Relaxed point defects in SiO2 (P3221)

Each is one defect in a periodic cell, named by the atoms that it adds and removes. Nearby atoms may have rearranged, and its site needn't be the most stable one. Unless it was free, the lattice is the bulk crystal's, which may come from another functional.

Cu in place of one Si atom (CuO108Si53, atomic moments summing to 2.7 μB), relaxed in r2SCAN:
162
Lattice="7.3846 -4.2635 -10.8369 0 8.527 -10.8369 7.3846 4.2635 10.8369" pbc="T T T"
O 8.623 5.663 -17.578
O 5.713 3.624 -16.91
Si 6.238 2.238 -16.277
O 7.7 2.461 -15.636
O 7.688 6.025 -15.09
Si 8.691 1.982 -14.455
Si 11.136 6.267 -14.459
Si 6.226 6.264 -14.444
O 8.157 0.608 -13.804
O 5.7 4.885 -13.801
O 10.616 4.889 -13.807
O 8.746 3.119 -13.305
O 6.298 7.387 -13.284
O 11.203 7.39 -13.294
Si 9.677 4.262 -12.652
Si 7.212 0 -12.643
Si 4.762 4.266 -12.639
O 6.277 1.147 -11.999
O 3.818 5.403 -11.993
O 8.742 5.407 -12.008
O 8.154 -0.609 -11.481
O 10.61 3.641 -11.485
O 5.698 3.653 -11.472
O 3.224 7.902 -11.476
O 8.167 7.918 -11.485
O 13.084 7.908 -11.486
Si 8.69 -1.984 -10.833
Si 6.22 2.268 -10.834
Si 11.14 2.261 -10.844
Si 3.75 6.524 -10.826
Si 8.684 6.529 -10.846
O 7.685 2.493 -10.2
O 5.213 6.76 -10.196
O 10.147 6.763 -10.21
O 7.7 -2.465 -9.652
O 5.22 1.787 -9.657
O 10.144 1.756 -9.675
O 2.748 6.013 -9.658
O 7.681 6.029 -9.682
O 12.609 6.023 -9.684
Si 6.239 -2.237 -9.009
Si 3.762 2.023 -9.01
Si 8.686 2.001 -9.032
Si 1.271 6.183 -9.04
Si 6.224 6.27 -9.034
Si 11.151 6.27 -9.042
O 3.306 9.033 -8.598
O 8.166 0.626 -8.369
O 5.705 4.889 -8.382
O 10.63 4.887 -8.398
O 8.175 9.152 -8.386
O 13.1 9.168 -8.374
O 8.751 3.13 -7.879
O 3.818 3.157 -7.853
O 6.301 7.39 -7.874
O 11.223 7.397 -7.887
O 6.281 -1.109 -7.848
O 1.23 7.131 -7.714
Si 7.2 0.049 -7.208
Si 4.751 4.31 -7.215
Si 9.696 4.265 -7.235
Cu 2.266 8.524 -7.226
Si 7.238 8.528 -7.225
Si 12.163 8.528 -7.225
O 11.203 1.112 -6.598
O 6.262 1.22 -6.612
O 8.767 5.407 -6.582
O 13.663 5.375 -6.604
O 3.829 5.49 -6.604
O 6.3 9.667 -6.578
O 11.222 9.66 -6.567
O 3.242 -0.622 -6.053
O 0.776 3.639 -6.078
O 10.635 3.631 -6.084
O 8.172 7.903 -6.062
O 8.098 -0.509 -5.974
O 5.662 3.698 -6.024
O 3.292 8.021 -5.839
Si 3.765 -2.005 -5.41
Si 8.657 -1.921 -5.411
Si 11.147 2.244 -5.441
Si 1.3 2.263 -5.418
Si 6.207 2.306 -5.413
Si 3.78 6.54 -5.372
Si 8.705 6.526 -5.418
O 5.225 -1.759 -4.771
O 10.133 -1.752 -4.789
O 2.758 2.506 -4.775
O 7.673 2.528 -4.776
O 12.605 2.48 -4.794
O 5.257 6.737 -4.758
O 10.168 6.762 -4.785
O 10.138 1.76 -4.275
O 12.624 6.014 -4.262
O 5.215 10.293 -4.254
O 5.218 1.774 -4.248
O 2.78 5.982 -4.227
O 7.719 6.018 -4.24
O 10.147 10.291 -4.243
Si 3.756 2.002 -3.606
Si 8.684 2.009 -3.624
Si 13.604 1.997 -3.617
Si 6.259 6.244 -3.596
Si 11.167 6.258 -3.617
Si 8.685 10.524 -3.606
O 3.23 0.621 -2.963
O 8.166 0.621 -2.988
O 13.084 0.613 -2.978
O 5.721 4.861 -2.968
O 10.634 4.878 -2.975
O 8.17 9.135 -2.966
O 13.661 3.119 -2.452
O 3.829 3.118 -2.44
O 8.766 3.117 -2.448
O 6.313 7.359 -2.428
O 11.227 7.374 -2.449
O 8.743 11.647 -2.444
Si 2.292 0.002 -1.799
Si 7.237 0.008 -1.817
Si 12.147 0.001 -1.812
Si 4.77 4.264 -1.807
Si 9.7 4.265 -1.806
Si 7.236 8.521 -1.798
O 1.359 1.146 -1.15
O 6.312 1.168 -1.186
O 11.229 1.157 -1.165
O 3.829 5.41 -1.175
O 8.767 5.413 -1.164
O 6.297 9.671 -1.173
O 5.718 3.666 -0.643
O 10.633 3.651 -0.636
O 8.161 7.909 -0.623
Si 6.259 2.283 -0.018
Si 11.168 2.271 0.004
Si 8.683 6.521 0.012
Si 6.226 10.79 -0.01
O 2.779 2.537 0.614
O 7.72 2.507 0.624
O 12.625 2.513 0.649
O 5.218 6.752 0.634
O 7.688 11.025 0.635
O 10.137 6.77 0.661
O 5.258 1.791 1.146
O 10.169 1.764 1.171
O 7.673 6.001 1.164
Si 3.782 1.988 1.761
Si 8.706 2.002 1.803
Si 6.206 6.222 1.8
O 5.665 4.83 2.412
O 8.098 9.035 2.362
O 10.638 4.9 2.471
O 3.826 3.043 2.987
O 8.766 3.125 2.964
O 6.258 7.31 2.997
Si 4.75 4.221 3.601
Si 9.696 4.265 3.62
Si 7.197 8.479 3.595
O 8.751 5.401 4.262
O 5.7 3.639 4.771
Si 6.224 2.258 5.42
O 7.681 2.498 6.067
O 7.684 6.033 6.587

Fe in place of one Si atom (FeO48Si23, charge -2, atomic moments summing to 3.8 μB), loosely relaxed in r2SCAN:
72
Lattice="-4.9231 -8.527 0 -9.8461 0 0 0 0 -10.8369" pbc="T T T"
Si -13.414 -6.246 -10.809
Si -8.461 -6.236 -10.828
Si -6.139 -1.967 -10.745
O -9.506 -2.013 -10.366
O -11.92 -6.042 -10.254
O -7.012 -5.946 -10.173
O -4.645 -1.715 -10.178
O -2.191 -2.546 -9.753
O -9.44 -6.732 -9.675
O -4.569 -6.633 -9.608
O -7.118 -2.522 -9.599
Si -10.961 -6.715 -9.088
Si -3.613 -2.231 -9.05
Si -6.024 -6.41 -8.96
Si -8.647 -2.384 -9.018
O -11.387 -8.175 -8.72
O -9.128 -3.874 -8.514
O -6.542 -7.813 -8.364
O -4.147 -3.578 -8.353
O -10.95 -5.622 -7.857
O -8.917 -1.351 -7.884
O -3.438 -1.103 -7.923
O -6.035 -5.261 -7.821
Si -10.033 -4.423 -7.294
Fe -12.611 -8.511 -7.23
Si -5.112 -4.101 -7.153
Si -2.504 0.001 -7.225
O -13.851 -7.164 -6.571
O -10.959 -3.264 -6.63
O -6.032 -2.902 -6.596
O -8.361 -7.421 -6.53
O -9.072 -4.948 -6.091
O -1.622 -0.713 -6.084
O -4.212 -4.647 -5.926
O -6.477 -0.353 -5.732
Si -10.951 -2.117 -5.488
Si -8.537 -6.297 -5.398
Si -3.729 -6.139 -5.43
Si -6.045 -1.811 -5.364
O -12.045 -6.011 -4.853
O -9.496 -1.895 -4.84
O -4.524 -1.794 -4.774
O -7.117 -5.985 -4.694
O -9.57 -6.816 -4.273
O -2.094 -2.583 -4.278
O -7 -2.485 -4.196
O -4.585 -6.519 -4.083
Si -11.063 -6.562 -3.705
Si -8.493 -2.281 -3.64
Si -3.542 -2.291 -3.623
Si -6.077 -6.423 -3.535
O -9.011 -3.659 -2.97
O -11.594 -7.879 -2.943
O -6.519 -7.855 -2.936
O -4.127 -3.609 -2.901
O -10.928 -5.425 -2.55
O -8.543 -1.125 -2.498
O -3.439 -1.132 -2.491
O -6.089 -5.318 -2.354
Si -9.997 -4.311 -1.87
Si -7.61 -0.001 -1.806
Si -2.526 -0.002 -1.806
Si -5.074 -4.217 -1.743
O -11.012 -3.21 -1.258
O -13.464 -7.401 -1.115
O -8.36 -7.395 -1.124
O -6.004 -3.101 -1.067
O -9.052 -4.92 -0.712
O -6.674 -0.651 -0.668
O -1.599 -0.675 -0.673
O -4.09 -4.869 -0.64
Si -10.999 -2.107 -0.075

Fe in place of one Si atom (FeO48Si23, atomic moments summing to 3.8 μB), relaxed in r2SCAN:
72
Lattice="-4.9231 -8.527 0 -9.8461 0 0 0 0 -10.8369" pbc="T T T"
Si -8.518 -6.263 -10.826
Si -10.988 -2.007 -10.833
O -11.99 -5.937 -10.257
O -9.521 -1.814 -10.186
O -4.629 -1.762 -10.214
O -7.08 -6.001 -10.149
O -9.551 -6.792 -9.698
O -4.601 -6.694 -9.651
O -7.065 -2.614 -9.725
O -2.16 -2.493 -9.678
Si -11.033 -6.549 -9.104
Si -8.524 -2.436 -9.074
Si -6.055 -6.472 -8.991
Si -3.62 -2.24 -9.045
O -11.634 -7.986 -8.651
O -9.104 -3.828 -8.494
O -6.556 -7.865 -8.353
O -4.143 -3.608 -8.372
O -3.537 -1.105 -7.9
O -10.959 -5.529 -7.846
O -5.995 -5.355 -7.817
O -8.439 -1.454 -7.785
Si -10.017 -4.355 -7.258
Si -7.507 -8.525 -7.224
Si -5.093 -4.17 -7.191
Fe -7.628 -0.003 -7.225
O -13.36 -7.075 -6.668
O -8.462 -7.417 -6.551
O -10.918 -3.166 -6.637
O -6.034 -2.995 -6.604
O -9.07 -4.916 -6.075
O -1.637 -0.658 -6.093
O -4.184 -4.701 -5.955
O -6.714 -0.541 -5.794
Si -10.979 -2.053 -5.46
Si -8.545 -6.284 -5.404
Si -3.603 -6.094 -5.378
Si -6.11 -1.978 -5.344
O -7.085 -6.033 -4.771
O -9.524 -1.834 -4.799
O -11.991 -5.918 -4.725
O -4.629 -1.733 -4.747
O -4.601 -6.718 -4.268
O -2.157 -2.527 -4.303
O -9.553 -6.765 -4.235
O -7.067 -2.592 -4.193
Si -11.009 -6.518 -3.585
Si -6.065 -6.52 -3.618
Si -8.542 -2.301 -3.602
Si -3.594 -2.263 -3.623
O -11.563 -7.898 -2.964
O -6.553 -7.917 -2.979
O -9.079 -3.674 -2.955
O -4.118 -3.655 -2.996
O -6.011 -5.404 -2.453
O -8.5 -1.148 -2.465
O -10.929 -5.441 -2.386
O -3.485 -1.159 -2.444
Si -10 -4.279 -1.776
Si -5.074 -4.248 -1.837
Si -7.575 0 -1.806
Si -2.563 0.001 -1.806
O -8.41 -7.367 -1.168
O -10.937 -3.121 -1.163
O -6.002 -3.083 -1.23
O -13.423 -7.378 -1.148
O -4.158 -4.853 -0.656
O -9.047 -4.874 -0.615
O -6.645 -0.631 -0.644
O -1.631 -0.608 -0.632
Si -3.619 -6.226 -0.011
Si -6.085 -2.01 -0.027

Fe in place of one Si atom (FeO48Si23, charge -4, atomic moments summing to 3.9 μB), loosely relaxed in r2SCAN:
72
Lattice="-4.9231 -8.527 0 -9.8461 0 0 0 0 -10.8369" pbc="T T T"
Si -13.366 -6.249 -10.778
Si -10.962 -1.991 -10.782
Si -8.649 -6.336 -10.716
Si -6.298 -1.905 -10.601
O -7.145 -6.114 -10.158
O -9.534 -1.733 -10.182
O -11.946 -6.011 -10.102
O -4.744 -1.748 -10.005
O -7.188 -3.163 -9.923
O -4.65 -6.691 -9.708
O -2.218 -2.453 -9.69
O -9.591 -6.822 -9.533
O -7.234 -0.93 -9.533
Si -8.352 -2.257 -9.062
Si -6.072 -6.472 -9.009
Si -3.644 -2.225 -8.969
Si -11.124 -6.739 -8.764
O -9.212 -3.747 -8.675
O -6.524 -7.866 -8.325
O -4.06 -3.622 -8.268
O -6.028 -5.313 -7.88
O -3.459 -1.11 -7.801
O -10.939 -5.436 -7.733
Fe -12.339 -8.469 -7.628
O -8.556 -1.629 -7.587
Si -9.959 -4.223 -7.366
Si -7.447 -8.494 -7.168
Si -5.118 -4.171 -7.171
O -13.658 -7.242 -6.68
O -10.91 -3.124 -6.61
O -6.016 -2.964 -6.623
O -8.334 -7.32 -6.516
O -8.927 -4.763 -6.181
O -1.626 -0.609 -5.993
O -4.325 -4.771 -5.906
O -6.45 -0.396 -5.891
Si -3.739 -6.248 -5.49
Si -8.506 -6.124 -5.451
Si -10.931 -2.031 -5.446
Si -6.068 -1.831 -5.435
O -12.116 -5.921 -4.847
O -4.564 -1.832 -4.766
O -7.108 -5.892 -4.669
O -9.527 -1.828 -4.713
O -9.596 -6.584 -4.353
O -2.105 -2.537 -4.278
O -4.651 -6.711 -4.188
O -7.02 -2.481 -4.248
Si -11.075 -6.394 -3.735
Si -3.559 -2.301 -3.62
Si -8.459 -2.229 -3.588
Si -6.077 -6.412 -3.529
O -11.54 -7.748 -3.024
O -6.655 -7.773 -2.876
O -4.035 -3.66 -2.911
O -8.94 -3.586 -2.839
O -10.962 -5.242 -2.595
O -3.463 -1.143 -2.49
O -8.45 -1.03 -2.508
O -5.971 -5.309 -2.361
Si -12.362 -8.479 -1.836
Si -7.55 -8.516 -1.753
Si -9.989 -4.241 -1.79
Si -5.01 -4.163 -1.703
O -8.548 -7.473 -1.055
O -13.301 -7.376 -1.11
O -10.923 -3.105 -1.136
O -5.846 -2.989 -1.092
O -6.372 -0.672 -0.928
O -9.166 -5.026 -0.668
O -4.029 -4.871 -0.624
O -1.658 -0.621 -0.638

Fe in place of one Si atom (FeO48Si23, charge -3, atomic moments summing to 3.4 μB), loosely relaxed in r2SCAN:
72
Lattice="-4.9231 -8.527 0 -9.8461 0 0 0 0 -10.8369" pbc="T T T"
Si -13.407 -6.255 -10.797
Si -6.143 -1.974 -10.735
O -9.508 -1.985 -10.368
O -11.915 -6.067 -10.231
O -7.004 -5.943 -10.198
O -4.647 -1.729 -10.169
O -2.185 -2.556 -9.754
O -9.423 -6.711 -9.667
O -4.569 -6.636 -9.598
O -7.133 -2.51 -9.587
Si -10.943 -6.734 -9.068
Si -6.032 -6.407 -8.968
Si -8.665 -2.366 -9.009
Si -3.606 -2.239 -9.046
O -11.328 -8.208 -8.715
O -9.15 -3.866 -8.528
O -6.551 -7.813 -8.374
O -4.128 -3.593 -8.347
O -8.952 -1.354 -7.861
O -3.438 -1.108 -7.918
O -10.945 -5.642 -7.833
O -6.055 -5.25 -7.833
Si -10.036 -4.424 -7.295
Fe -12.608 -8.5 -7.236
Si -5.116 -4.104 -7.157
Si -2.503 0.001 -7.225
O -13.904 -7.18 -6.573
O -10.973 -3.277 -6.62
O -6.027 -2.891 -6.614
O -8.354 -7.414 -6.529
O -9.049 -4.932 -6.102
O -1.63 -0.717 -6.077
O -4.231 -4.663 -5.924
O -6.415 -0.329 -5.754
Si -10.954 -2.121 -5.483
Si -8.53 -6.285 -5.401
Si -3.752 -6.161 -5.435
Si -6.022 -1.795 -5.383
O -12.062 -6.026 -4.868
O -9.493 -1.891 -4.849
O -4.503 -1.815 -4.782
O -7.113 -5.968 -4.687
O -9.575 -6.796 -4.283
O -2.082 -2.587 -4.256
O -6.993 -2.457 -4.215
O -4.589 -6.534 -4.071
Si -11.071 -6.55 -3.716
Si -8.485 -2.27 -3.651
Si -3.54 -2.306 -3.612
Si -6.084 -6.434 -3.527
O -6.541 -7.875 -2.954
O -8.989 -3.656 -2.981
O -11.584 -7.867 -2.938
O -4.135 -3.63 -2.902
O -10.939 -5.397 -2.571
O -8.54 -1.113 -2.507
O -3.461 -1.15 -2.469
O -6.085 -5.346 -2.326
Si -9.994 -4.294 -1.886
Si -7.6 0.001 -1.806
Si -2.547 -0.003 -1.806
Si -5.07 -4.232 -1.729
O -11 -3.179 -1.279
O -13.46 -7.411 -1.103
O -8.385 -7.383 -1.144
O -6.007 -3.121 -1.05
O -9.061 -4.905 -0.716
O -6.661 -0.659 -0.674
O -1.617 -0.653 -0.657
O -4.068 -4.871 -0.631
Si -11.002 -2.091 -0.078
Si -8.463 -6.225 -0.004

Fe in place of one Si atom (FeO48Si23, charge -1, atomic moments summing to 4.8 μB), loosely relaxed in r2SCAN:
72
Lattice="-4.9231 -8.527 0 -9.8461 0 0 0 0 -10.8369" pbc="T T T"
Si -13.425 -6.235 -10.831
Si -8.487 -6.246 -10.831
Si -6.116 -1.991 -10.795
O -11.937 -5.989 -10.264
O -9.523 -1.901 -10.278
O -7.031 -5.983 -10.181
O -4.645 -1.734 -10.18
O -9.478 -6.75 -9.674
O -2.18 -2.527 -9.722
O -4.57 -6.667 -9.632
O -7.101 -2.533 -9.638
Si -10.984 -6.61 -9.089
Si -6.031 -6.45 -8.988
Si -8.602 -2.395 -9.029
Si -3.615 -2.239 -9.043
O -11.511 -8.032 -8.636
O -9.119 -3.849 -8.508
O -6.538 -7.848 -8.365
O -4.139 -3.599 -8.362
O -3.475 -1.11 -7.904
O -10.962 -5.55 -7.849
O -6.016 -5.315 -7.833
O -8.736 -1.393 -7.81
Si -10.023 -4.375 -7.272
Si -7.456 -8.525 -7.224
Si -5.101 -4.15 -7.178
Fe -7.682 0.001 -7.224
O -13.663 -7.134 -6.642
O -10.938 -3.207 -6.622
O -6.039 -2.974 -6.602
O -8.397 -7.411 -6.548
O -9.066 -4.924 -6.085
O -1.619 -0.678 -6.081
O -4.199 -4.679 -5.941
O -6.59 -0.493 -5.81
Si -10.955 -2.077 -5.463
Si -8.539 -6.285 -5.406
Si -3.681 -6.133 -5.421
Si -6.062 -1.916 -5.36
O -12.025 -5.999 -4.814
O -9.495 -1.861 -4.818
O -4.556 -1.779 -4.773
O -7.105 -5.997 -4.725
O -9.569 -6.794 -4.27
O -2.109 -2.549 -4.271
O -4.602 -6.627 -4.173
O -7.015 -2.539 -4.186
Si -11.04 -6.537 -3.656
Si -6.079 -6.474 -3.572
Si -8.503 -2.292 -3.619
Si -3.563 -2.284 -3.619
O -11.568 -7.887 -2.952
O -6.554 -7.891 -2.964
O -9.03 -3.668 -2.962
O -4.131 -3.636 -2.948
O -10.933 -5.418 -2.49
O -3.476 -1.152 -2.461
O -8.512 -1.135 -2.481
O -6.051 -5.371 -2.39
Si -9.998 -4.289 -1.83
Si -5.075 -4.238 -1.783
Si -7.583 0 -1.806
Si -2.56 -0.001 -1.807
O -8.401 -7.377 -1.153
O -10.973 -3.155 -1.222
O -13.435 -7.389 -1.133
O -6.008 -3.106 -1.127
O -9.058 -4.894 -0.664
O -6.65 -0.641 -0.656
O -4.11 -4.859 -0.648
O -1.631 -0.635 -0.648
Si -11 -2.052 -0.04

Fe in place of one Si atom (FeO48Si23, charge +1, atomic moments summing to 2.9 μB), relaxed in r2SCAN:
72
Lattice="-4.9231 -8.527 0 -9.8461 0 0 0 0 -10.8369" pbc="T T T"
O -12.01 -6.033 -10.191
O -7.078 -6.003 -10.181
O -9.525 -1.81 -10.211
O -4.617 -1.756 -10.216
O -9.531 -6.777 -9.674
O -7.054 -2.588 -9.708
O -2.147 -2.493 -9.67
O -4.615 -6.74 -9.647
Si -10.986 -6.52 -9.057
Si -8.531 -2.434 -9.116
Si -6.08 -6.5 -9.012
Si -3.613 -2.247 -9.046
O -11.52 -8.019 -8.52
O -6.595 -7.885 -8.371
O -9.092 -3.778 -8.442
O -4.136 -3.632 -8.402
O -8.46 -1.339 -7.865
O -3.563 -1.125 -7.883
O -10.951 -5.506 -7.809
O -6.01 -5.381 -7.839
Si -7.538 -8.525 -7.224
Si -10.014 -4.32 -7.214
Si -5.09 -4.205 -7.238
Fe -7.599 -0.002 -7.226
O -8.486 -7.396 -6.568
O -13.384 -7.193 -6.588
O -10.929 -3.139 -6.616
O -6.024 -3.017 -6.639
O -1.673 -0.638 -6.076
O -9.063 -4.892 -6.046
O -4.171 -4.755 -6.012
O -6.603 -0.509 -5.925
Si -8.538 -6.277 -5.402
Si -11.002 -2.024 -5.439
Si -6.063 -2.007 -5.389
Si -3.61 -6.098 -5.336
O -7.072 -6.032 -4.778
O -9.538 -1.787 -4.802
O -4.61 -1.747 -4.768
O -11.98 -5.944 -4.743
O -7.088 -2.498 -4.259
O -2.155 -2.527 -4.273
O -9.541 -6.771 -4.234
O -4.604 -6.72 -4.241
Si -10.992 -6.521 -3.582
Si -6.083 -6.527 -3.601
Si -8.558 -2.272 -3.611
Si -3.597 -2.271 -3.605
O -11.557 -7.904 -2.977
O -6.586 -7.924 -2.982
O -9.062 -3.661 -2.971
O -4.135 -3.667 -3
O -8.494 -1.145 -2.457
O -10.927 -5.427 -2.401
O -6.014 -5.418 -2.431
O -3.524 -1.163 -2.434
Si -9.996 -4.262 -1.795
Si -5.069 -4.265 -1.819
Si -7.563 0 -1.806
Si -2.596 0 -1.805
O -13.417 -7.38 -1.157
O -8.451 -7.367 -1.177
O -10.94 -3.107 -1.182
O -5.999 -3.096 -1.216
O -9.065 -4.862 -0.613
O -4.139 -4.865 -0.638
O -6.638 -0.624 -0.632
O -1.663 -0.601 -0.627
Si -8.523 -6.256 -0.007
Si -3.634 -6.255 -0.001
Si -6.067 -2.006 -0.031
Si -1.159 -2 -0.011
